Relaxed surfaces of In2Pt2As (P3m1)

Miller indices refer to the conventional cell with roughly a = 4.4 Å, c = 5.5 Å. A slab's termination, or an adsorbate's site, needn't be the most stable one. Unless it was free, the lattice is the bulk crystal's, which may come from another functional.

A (0001) slab (3 As, 6 In and 6 Pt atoms), relaxed in r2SCAN with the first 5 atoms held:
15
Lattice="4.3295 0 0 -2.1647 3.7495 0 0 0 31.164" pbc="T T F"
In 0 2.5 13.395
Pt 2.165 1.25 14.308
In 0 0 15.662
Pt 0 2.5 16.927
As 2.165 1.25 17.769
In 0 2.5 7.218
Pt 2.165 1.25 8.197
In 0 0 9.449
Pt 0 2.5 10.709
As 2.165 1.25 11.538
In 0 2.5 19.602
Pt 2.165 1.25 20.52
In 0 0 21.789
Pt 0 2.5 23.05
As 2.165 1.25 23.602
